Relaxed structures from a DFT study of an adlayer of N(CH3)3 on Ru(0001)

They can include metastable forms and reference structures, such as a clean host or a free molecule. Learned potentials proposed many of the starting structures, and made any amorphous part.

A slab (C12H36N4Ru64), relaxed in rev-vdW-DF2 with the first 32 atoms held:
116
Lattice="10.8425 0 0 -5.4212 9.3898 0 0 0 25" pbc="T T F"
Ru 0 1.565 6
Ru 2.711 1.565 6
Ru 5.421 1.565 6
Ru 8.132 1.565 6
Ru -1.355 3.912 6
Ru 1.355 3.912 6
Ru 4.066 3.912 6
Ru 6.777 3.912 6
Ru -2.711 6.26 6
Ru 0 6.26 6
Ru 2.711 6.26 6
Ru 5.421 6.26 6
Ru -4.066 8.607 6
Ru -1.355 8.607 6
Ru 1.355 8.607 6
Ru 4.066 8.607 6
Ru 1.355 0.783 8.138
Ru 4.066 0.783 8.138
Ru 6.777 0.783 8.138
Ru 9.487 0.783 8.138
Ru 0 3.13 8.138
Ru 2.711 3.13 8.138
Ru 5.421 3.13 8.138
Ru 8.132 3.13 8.138
Ru -1.355 5.477 8.138
Ru 1.355 5.477 8.138
Ru 4.066 5.477 8.138
Ru 6.777 5.477 8.138
Ru -2.711 7.825 8.138
Ru 0 7.825 8.138
Ru 2.711 7.825 8.138
Ru 5.421 7.825 8.138
Ru 1.363 3.907 10.247
Ru 6.784 3.907 10.247
Ru -1.349 8.602 10.246
Ru 4.072 8.602 10.246
Ru 0.011 1.559 10.274
Ru 2.715 1.562 10.276
Ru 5.432 1.559 10.274
Ru 8.136 1.562 10.276
Ru -1.346 3.913 10.276
Ru 4.075 3.913 10.276
Ru -2.702 6.254 10.275
Ru 0.001 6.256 10.277
Ru 2.719 6.254 10.275
Ru 5.423 6.256 10.277
Ru -4.055 8.608 10.274
Ru 1.366 8.608 10.275
Ru 4.069 0.774 12.308
Ru 9.49 0.774 12.308
Ru 0.01 3.125 12.308
Ru 2.706 3.134 12.313
Ru 5.432 3.125 12.308
Ru 8.127 3.134 12.313
Ru 1.362 5.469 12.309
Ru 6.783 5.469 12.309
Ru -2.696 7.823 12.31
Ru -0.008 7.833 12.309
Ru 2.725 7.823 12.31
Ru 5.413 7.833 12.309
Ru 1.366 0.787 12.435
Ru 6.787 0.787 12.435
Ru -1.363 5.481 12.434
Ru 4.059 5.481 12.434
H 0.653 4.68 14.779
H 6.074 4.678 14.778
H 3.382 0.082 14.905
H 8.802 0.08 14.907
N 1.391 0.726 14.889
N 6.812 0.727 14.89
H -1.341 3.376 14.891
H 4.077 3.375 14.882
N -1.288 5.444 14.908
N 4.133 5.442 14.906
H 0.535 6.436 14.922
H 5.958 6.435 14.921
H -3.977 8.048 14.903
H 1.444 8.049 14.905
H -0.186 8.741 14.894
H 5.236 8.739 14.89
H -1.687 7.497 15.046
H -0.415 1.733 15.055
H 5.007 1.735 15.057
H 1.018 2.771 15.123
H 6.441 2.772 15.124
H 2.505 4.145 15.143
H 7.927 4.145 15.144
H 3.738 7.496 15.052
H 3.131 1.816 15.193
H 8.554 1.815 15.186
C 0.12 5.495 15.288
C 5.541 5.494 15.287
C -4.601 8.843 15.318
C 0.82 8.845 15.321
C 2.749 0.82 15.416
C 8.171 0.821 15.415
C -1.854 4.194 15.407
C 3.568 4.192 15.402
H -3.056 6.428 15.417
H 2.366 6.428 15.408
C 0.597 1.815 15.452
C 6.019 1.817 15.453
C -1.982 6.565 15.541
C 3.438 6.562 15.541
H 0.244 5.416 16.391
H 5.663 5.414 16.391
H -4.641 8.772 16.428
H 0.781 8.774 16.431
H 2.765 0.651 16.515
H 8.188 0.656 16.515
H -1.729 4.104 16.509
H 3.696 4.098 16.503
H 0.582 1.767 16.563
H 6.005 1.769 16.564
H -1.746 6.614 16.627
H 3.668 6.606 16.627

A slab (C12H36N4Ru64), relaxed in rev-vdW-DF2 with the first 32 atoms held:
116
Lattice="10.8425 0 0 -5.4212 9.3898 0 0 0 25" pbc="T T F"
Ru 0 1.565 6
Ru 2.711 1.565 6
Ru 5.421 1.565 6
Ru 8.132 1.565 6
Ru -1.355 3.912 6
Ru 1.355 3.912 6
Ru 4.066 3.912 6
Ru 6.777 3.912 6
Ru -2.711 6.26 6
Ru 0 6.26 6
Ru 2.711 6.26 6
Ru 5.421 6.26 6
Ru -4.066 8.607 6
Ru -1.355 8.607 6
Ru 1.355 8.607 6
Ru 4.066 8.607 6
Ru 1.355 0.783 8.138
Ru 4.066 0.783 8.138
Ru 6.777 0.783 8.138
Ru 9.487 0.783 8.138
Ru 0 3.13 8.138
Ru 2.711 3.13 8.138
Ru 5.421 3.13 8.138
Ru 8.132 3.13 8.138
Ru -1.355 5.477 8.138
Ru 1.355 5.477 8.138
Ru 4.066 5.477 8.138
Ru 6.777 5.477 8.138
Ru -2.711 7.825 8.138
Ru 0 7.825 8.138
Ru 2.711 7.825 8.138
Ru 5.421 7.825 8.138
Ru 2.717 1.562 10.246
Ru 8.138 1.562 10.246
Ru 0.006 6.257 10.246
Ru 5.428 6.257 10.246
Ru 0.008 1.564 10.278
Ru 5.429 1.564 10.278
Ru -1.344 3.908 10.273
Ru 1.361 3.903 10.276
Ru 4.077 3.908 10.273
Ru 6.783 3.903 10.276
Ru -2.703 6.259 10.278
Ru 2.719 6.259 10.278
Ru -4.054 8.602 10.273
Ru -1.349 8.598 10.276
Ru 1.367 8.602 10.273
Ru 4.072 8.598 10.276
Ru 1.362 0.787 12.308
Ru 4.064 0.789 12.311
Ru 6.784 0.787 12.308
Ru 9.485 0.79 12.311
Ru 2.721 3.117 12.309
Ru 8.142 3.116 12.309
Ru -1.348 5.482 12.308
Ru 1.353 5.484 12.311
Ru 4.073 5.482 12.308
Ru 6.775 5.484 12.311
Ru 0.01 7.811 12.309
Ru 5.432 7.812 12.309
Ru 0.003 3.125 12.435
Ru 5.424 3.125 12.435
Ru -2.708 7.82 12.435
Ru 2.714 7.82 12.435
H 3.136 0.578 14.814
H 8.559 0.577 14.815
H 1.87 4.25 14.839
H 7.29 4.253 14.837
H 0.428 5.272 14.815
H 5.847 5.273 14.815
H -0.842 8.947 14.836
H 4.58 8.945 14.838
H 1.649 1.833 14.944
H 7.071 1.833 14.942
N 0.076 3.21 14.9
N 5.499 3.21 14.901
H -1.061 6.528 14.942
H 4.36 6.529 14.943
N -2.633 7.905 14.901
N 2.787 7.905 14.899
H -1.71 4.247 15.025
H 3.711 4.246 15.028
H -4.421 8.941 15.027
H 1 8.942 15.025
H 3.552 2.491 15.202
H 8.972 2.492 15.197
H 0.84 7.186 15.197
H 6.263 7.186 15.202
H 0.045 1.172 15.326
H 5.468 1.173 15.332
C 0.872 4.376 15.27
C 6.293 4.377 15.269
H -2.664 5.868 15.332
H 2.756 5.867 15.324
C -1.839 9.072 15.269
C 3.583 9.071 15.27
C 0.707 2.023 15.474
C 6.131 2.025 15.476
C -1.26 3.358 15.469
C 4.162 3.357 15.472
C -2.001 6.72 15.476
C 3.418 6.718 15.473
C -3.97 8.053 15.472
C 1.451 8.053 15.469
H 0.931 4.489 16.376
H 6.354 4.491 16.375
H -1.778 9.187 16.375
H 3.642 9.184 16.376
H 0.894 2.159 16.562
H 6.322 2.162 16.562
H -1.215 3.459 16.576
H 4.209 3.459 16.578
H -1.81 6.857 16.562
H 3.605 6.853 16.561
H -3.923 8.154 16.578
H 1.496 8.153 16.576

A slab (C12H36N4Ru64), relaxed in rev-vdW-DF2 with the first 32 atoms held:
116
Lattice="10.8425 0 0 -5.4212 9.3898 0 0 0 25" pbc="T T F"
Ru 0 1.565 6
Ru 2.711 1.565 6
Ru 5.421 1.565 6
Ru 8.132 1.565 6
Ru -1.355 3.912 6
Ru 1.355 3.912 6
Ru 4.066 3.912 6
Ru 6.777 3.912 6
Ru -2.711 6.26 6
Ru 0 6.26 6
Ru 2.711 6.26 6
Ru 5.421 6.26 6
Ru -4.066 8.607 6
Ru -1.355 8.607 6
Ru 1.355 8.607 6
Ru 4.066 8.607 6
Ru 1.355 0.783 8.138
Ru 4.066 0.783 8.138
Ru 6.777 0.783 8.138
Ru 9.487 0.783 8.138
Ru 0 3.13 8.138
Ru 2.711 3.13 8.138
Ru 5.421 3.13 8.138
Ru 8.132 3.13 8.138
Ru -1.355 5.477 8.138
Ru 1.355 5.477 8.138
Ru 4.066 5.477 8.138
Ru 6.777 5.477 8.138
Ru -2.711 7.825 8.138
Ru 0 7.825 8.138
Ru 2.711 7.825 8.138
Ru 5.421 7.825 8.138
Ru -4.06 8.606 10.248
Ru 0.003 1.558 10.274
Ru 2.724 1.558 10.273
Ru 5.424 1.558 10.278
Ru 8.144 1.557 10.279
Ru -1.347 3.907 10.254
Ru 1.364 3.916 10.282
Ru 4.071 3.909 10.253
Ru 6.784 3.904 10.27
Ru -2.702 6.254 10.269
Ru 0.012 6.255 10.272
Ru 2.715 6.252 10.277
Ru 5.424 6.256 10.266
Ru -1.346 8.608 10.27
Ru 1.362 8.604 10.251
Ru 4.07 8.609 10.278
Ru 1.366 0.779 12.298
Ru 6.783 0.78 12.315
Ru 0.002 3.138 12.312
Ru 2.712 3.133 12.311
Ru 8.125 3.146 12.326
Ru 5.435 3.152 12.327
Ru -1.376 5.466 12.32
Ru 4.092 5.464 12.326
Ru 6.774 5.468 12.335
Ru -2.721 7.802 12.315
Ru 0.005 7.832 12.3
Ru 2.706 7.833 12.314
Ru 5.439 7.804 12.316
Ru 4.063 0.763 12.437
Ru 9.507 0.781 12.439
Ru 1.355 5.492 12.441
H 1.888 7.72 14.662
N 4.014 0.687 14.826
N 9.721 0.8 14.841
H 0.744 1.75 14.796
H 5.776 8.672 14.791
H 2.665 2.271 14.859
H -0.665 2.845 14.883
N 1.294 5.708 14.856
H -0.484 6.842 14.866
H -2.142 8.082 14.911
H 6.015 1.194 14.997
H 4.368 2.751 15.041
H -0.724 5.096 15.022
H 3.186 6.551 15.032
H 0.272 8.829 14.985
H -3.364 9.362 15.035
H 7.984 1.95 15.101
H 7.766 0.184 15.219
H 1.254 3.652 15.235
H 2.876 4.393 15.196
H 4.144 8.124 15.17
C -0.244 1.896 15.254
C 3.615 2.003 15.331
C -0.081 5.934 15.331
C 2.148 6.827 15.257
C 4.859 8.927 15.343
C -2.355 9.075 15.339
C 5.345 0.408 15.36
H 7.551 4.291 15.401
H 5.592 5.69 15.44
C 8.42 1.016 15.481
C 1.839 4.523 15.523
H 2.041 7.046 16.342
H -0.153 1.93 16.362
H 3.505 1.986 16.437
H -0.099 6.035 16.437
H -2.301 9.02 16.446
H 5.08 9.005 16.428
H 5.332 0.402 16.472
C 7.603 4.348 16.502
C 5.658 5.721 16.541
H 8.531 1.071 16.585
H 1.808 4.647 16.627
H -2.186 4.264 16.812
H 7.05 3.473 16.925
H 5.237 6.672 16.898
H 5.031 4.892 16.954
N 7.047 5.61 16.957
C 7.182 5.758 18.395
H -2.599 5.705 18.679
H 6.786 6.735 18.71
H 6.634 4.965 18.959

A slab (C12H36N4Ru64), relaxed in rev-vdW-DF2 with the first 32 atoms held:
116
Lattice="10.8425 0 0 -5.4212 9.3898 0 0 0 25" pbc="T T F"
Ru 0 1.565 6
Ru 2.711 1.565 6
Ru 5.421 1.565 6
Ru 8.132 1.565 6
Ru -1.355 3.912 6
Ru 1.355 3.912 6
Ru 4.066 3.912 6
Ru 6.777 3.912 6
Ru -2.711 6.26 6
Ru 0 6.26 6
Ru 2.711 6.26 6
Ru 5.421 6.26 6
Ru -4.066 8.607 6
Ru -1.355 8.607 6
Ru 1.355 8.607 6
Ru 4.066 8.607 6
Ru 1.355 0.783 8.138
Ru 4.066 0.783 8.138
Ru 6.777 0.783 8.138
Ru 9.487 0.783 8.138
Ru 0 3.13 8.138
Ru 2.711 3.13 8.138
Ru 5.421 3.13 8.138
Ru 8.132 3.13 8.138
Ru -1.355 5.477 8.138
Ru 1.355 5.477 8.138
Ru 4.066 5.477 8.138
Ru 6.777 5.477 8.138
Ru -2.711 7.825 8.138
Ru 0 7.825 8.138
Ru 2.711 7.825 8.138
Ru 5.421 7.825 8.138
Ru 1.365 3.909 10.248
Ru 6.787 3.91 10.247
Ru -1.346 8.604 10.248
Ru 4.077 8.605 10.247
Ru 0.012 1.556 10.28
Ru 2.714 1.559 10.277
Ru 5.429 1.558 10.27
Ru 8.135 1.56 10.274
Ru -1.352 3.912 10.274
Ru 4.071 3.917 10.279
Ru -2.699 6.251 10.28
Ru 0.004 6.254 10.277
Ru 2.718 6.252 10.27
Ru 5.425 6.255 10.274
Ru -4.063 8.607 10.274
Ru 1.36 8.612 10.279
Ru 4.062 0.782 12.304
Ru 9.488 0.773 12.313
Ru 0.02 3.125 12.31
Ru 2.711 3.123 12.315
Ru 5.423 3.142 12.307
Ru 8.123 3.131 12.307
Ru 1.352 5.477 12.304
Ru 6.777 5.468 12.313
Ru -2.691 7.82 12.31
Ru 0.001 7.818 12.315
Ru 2.712 7.837 12.307
Ru 5.412 7.826 12.307
Ru 1.37 0.769 12.435
Ru 6.769 0.803 12.435
Ru -1.341 5.464 12.435
Ru 4.058 5.498 12.435
H 5.082 2.387 14.746
H 0.335 3.78 14.722
H 2.372 7.083 14.745
H -2.376 8.475 14.721
H -1.307 3.115 14.752
H -4.017 7.809 14.751
N 1.493 0.489 14.946
N 6.604 0.949 14.876
H 2.06 4.643 14.919
H 7.644 4.573 14.895
N -1.218 5.184 14.948
N 3.893 5.644 14.878
H -0.651 9.338 14.918
H 4.934 9.268 14.892
H 6.726 3.014 15.007
H 3.496 3.614 15.032
H 4.016 7.71 15.01
H 0.786 8.308 15.032
H 3.292 1.537 15.118
H 8.559 1.625 15.094
H 0.582 6.232 15.119
H 5.848 6.32 15.096
C -0.651 3.867 15.211
H 5.642 4.566 15.227
C -3.362 8.562 15.209
H 2.932 9.261 15.224
C 6.027 2.223 15.291
C 3.316 6.918 15.292
C 3.057 4.556 15.367
C 0.346 9.251 15.366
C 0.148 0.523 15.51
C 7.922 0.833 15.494
H -0.239 1.541 15.456
H 1.822 2.47 15.5
C -2.563 5.218 15.512
C 5.211 5.529 15.496
H -2.95 6.236 15.458
H -0.888 7.165 15.502
C 2.312 1.5 15.607
C -0.399 6.195 15.608
H -0.553 3.686 16.305
H -3.264 8.381 16.304
H 5.851 2.246 16.389
H 3.138 6.941 16.39
H 2.983 4.575 16.477
H 0.272 9.27 16.477
H 0.143 0.183 16.569
H 7.851 0.919 16.601
H -2.567 4.878 16.571
H 5.139 5.615 16.603
H 2.435 1.269 16.688
H -0.275 5.963 16.689
